Relaxed structures from a DFT study of rutile TiO2 with 2 Al for Ti and 1 O vacancy in 8 formula units; lowest arrangement found, (001) film at -1% biaxial strain

They can include metastable forms, forms that only their symmetry keeps from distorting, and reference structures, such as a clean host or a free molecule. Many lattices were held, and may come from another functional. Learned potentials proposed many of the starting structures, and made any amorphous part.

A crystal, started in the rutile structure (Al2Ti6O15), relaxed in PBEsol while clamped as a (001) film:
{"group": "Cm", "cell": {"a": 13.472, "b": 6.262, "c": 6.474, "beta": 118.2}, "sites": [["Al", "2a", 0.3663, 0.5, 0.365], ["Al", "2a", 0.3947, 0, 0.9159], ["O", "2a", 0.0058, 0.5, 0.2117], ["O", "2a", 0.2509, 0.5, 0.0528], ["O", "2a", 0.2515, 0.5, 0.4493], ["O", "2a", 0.2542, 0, 0.9027], ["O", "2a", 0.4877, 0.5, 0.6857], ["O", "2a", 0.4927, 0.5, 0.3009], ["O", "2a", 0.4988, 0, 0.8066], ["O", "4b", 0.1254, 0.2989, 0.6234], ["O", "4b", 0.1294, 0.1906, 0.125], ["O", "4b", 0.3681, 0.196, 0.3679], ["O", "4b", 0.3767, 0.2963, 0.8733], ["Ti", "2a", 0.0997, 0, 0.6195], ["Ti", "2a", 0.1304, 0.5, 0.1581], ["Ti", "2a", 0.2506, 0.5, 0.7654], ["Ti", "2a", 0.2516, 0, 0.1808], ["Ti", "2a", 0.4942, 0, 0.5193], ["Ti", "2a", 0.4962, 0.5, 0.0109]]}

A crystal, started in the rutile structure (Al2Ti6O15), relaxed in r2SCAN+rVV10 while clamped as a (001) film:
{"group": "Cm", "cell": {"a": 13.474, "b": 6.253, "c": 6.443, "beta": 118.01}, "sites": [["Al", "2a", 0.3663, 0.5, 0.3658], ["Al", "2a", 0.3945, 0, 0.9151], ["O", "2a", 0.0047, 0.5, 0.2104], ["O", "2a", 0.2512, 0.5, 0.0538], ["O", "2a", 0.2518, 0.5, 0.4494], ["O", "2a", 0.2547, 0, 0.904], ["O", "2a", 0.4882, 0.5, 0.6856], ["O", "2a", 0.4913, 0.5, 0.2999], ["O", "2a", 0.4992, 0, 0.8076], ["O", "4b", 0.1255, 0.2986, 0.6225], ["O", "4b", 0.1292, 0.1905, 0.1267], ["O", "4b", 0.3681, 0.1965, 0.3696], ["O", "4b", 0.3765, 0.2953, 0.8723], ["Ti", "2a", 0.1002, 0, 0.6185], ["Ti", "2a", 0.1304, 0.5, 0.1565], ["Ti", "2a", 0.2511, 0.5, 0.764], ["Ti", "2a", 0.2519, 0, 0.183], ["Ti", "2a", 0.4942, 0, 0.5179], ["Ti", "2a", 0.4959, 0.5, 0.0102]]}

A crystal, started in the rutile structure (Al2Ti6O15), relaxed in LDA while clamped as a (001) film:
{"group": "Cm", "cell": {"a": 13.37, "b": 6.213, "c": 6.399, "beta": 118.13}, "sites": [["Al", "2a", 0.3662, 0.5, 0.3656], ["Al", "2a", 0.3946, 0, 0.915], ["O", "2a", 0.0001, 0.5, 0.8087], ["O", "2a", 0.0056, 0.5, 0.2126], ["O", "2a", 0.2505, 0.5, 0.0528], ["O", "2a", 0.2513, 0.5, 0.4501], ["O", "2a", 0.2541, 0, 0.9027], ["O", "2a", 0.4873, 0.5, 0.6867], ["O", "2a", 0.492, 0.5, 0.3006], ["O", "4b", 0.1253, 0.2986, 0.6231], ["O", "4b", 0.1292, 0.1905, 0.126], ["O", "4b", 0.3682, 0.1964, 0.369], ["O", "4b", 0.3765, 0.2957, 0.8728], ["Ti", "2a", 0.0999, 0, 0.6202], ["Ti", "2a", 0.1302, 0.5, 0.1541], ["Ti", "2a", 0.2511, 0.5, 0.7626], ["Ti", "2a", 0.2517, 0, 0.1825], ["Ti", "2a", 0.4948, 0, 0.5171], ["Ti", "2a", 0.4965, 0.5, 0.0108]]}
